Relaxed structures: NaCaYF6

One point defect at a time was put into NaCaYF6: F interstitial; H interstitial. The perfect cell has 27 atoms. Its lattice was held, and the atoms relaxed.

NaCaYF6 (P3), relaxed in PBEsol (Quantum ESPRESSO):
{"group": "P3", "cell": {"a": 5.962, "c": 3.526}, "sites": [["Ca", "1c", "2/3", "1/3", 0.7585], ["F", "3d", 0.0935, 0.4002, 0.7677], ["F", "3d", 0.386, 0.3148, 0.2632], ["Na", "1a", 0, 0, 0.9874], ["Y", "1b", "1/3", "2/3", 0.2705]]}

A neutral F interstitial in NaCaYF6 (P3), 27-atom cell, spin-polarized, relaxed in PBEsol (Quantum ESPRESSO):
28
Lattice="5.9623 0 -3.5257 -2.9811 -5.1635 -3.5257 -2.9811 5.1635 -3.5257" pbc="T T T"
Na 0.003 -0.004 -7.946
F 0.687 -2.117 -7.722
F -2.156 0.478 -7.709
F 1.481 1.64 -7.696
Y -0.029 -3.46 -5.99
F 2.272 -3.288 -5.96
F -1.317 -1.552 -6.005
F 2.042 -0.378 -5.985
F -4.034 -0.318 -6.003
Y -2.982 1.719 -6
Y 3.024 1.688 -5.995
F -0.684 1.928 -5.994
F 1.752 3.611 -5.975
Na 0.004 0.005 -4.724
F -1.512 -3.519 -4.256
F -2.222 0.46 -4.315
F 1.489 1.64 -4.254
F -2.307 3.036 -4.266
Ca 0.032 3.467 -4.26
F 0.657 -2.102 -4.223
Ca -2.998 -1.702 -4.218
Ca 2.953 -1.728 -4.177
F 3.774 0.479 -4.197
F -0.531 0.099 -2.538
F -0.697 2.189 -2.481
F -1.476 -1.729 -2.443
F 2.185 -0.412 -2.437
Na 0.013 -0.02 -0.387

A neutral H interstitial in NaCaYF6 (P3), 27-atom cell, spin-polarized, relaxed in PBEsol (Quantum ESPRESSO):
28
Lattice="5.9623 0 -3.5257 -2.9811 -5.1635 -3.5257 -2.9811 5.1635 -3.5257" pbc="T T T"
Na -0.024 0.005 -10.479
F 0.631 -2.064 -7.84
F -2.139 0.474 -7.839
F 1.443 1.604 -7.84
Na -0.022 0.005 -7.235
Y -0.032 -3.448 -6.066
F 2.224 -3.18 -6.079
F -3.903 -0.349 -6.08
Y -3.007 1.74 -6.066
Y 2.974 1.72 -6.066
F 1.614 3.541 -6.079
F -1.324 -1.558 -6.039
F 1.982 -0.342 -6.039
F -0.724 1.912 -6.038
F -1.522 -3.585 -4.324
F 0.657 -2.112 -4.291
Ca -3.017 -1.743 -4.347
Ca 2.989 -1.716 -4.347
F -2.197 0.475 -4.292
F 3.838 0.5 -4.324
F 1.473 1.65 -4.29
F -2.38 3.098 -4.323
Ca -0.036 3.471 -4.346
Na -0.026 0.006 -4.177
F -1.445 -1.662 -2.616
F 2.138 -0.396 -2.615
F -0.753 2.068 -2.615
H 0.011 -0.008 -2.038
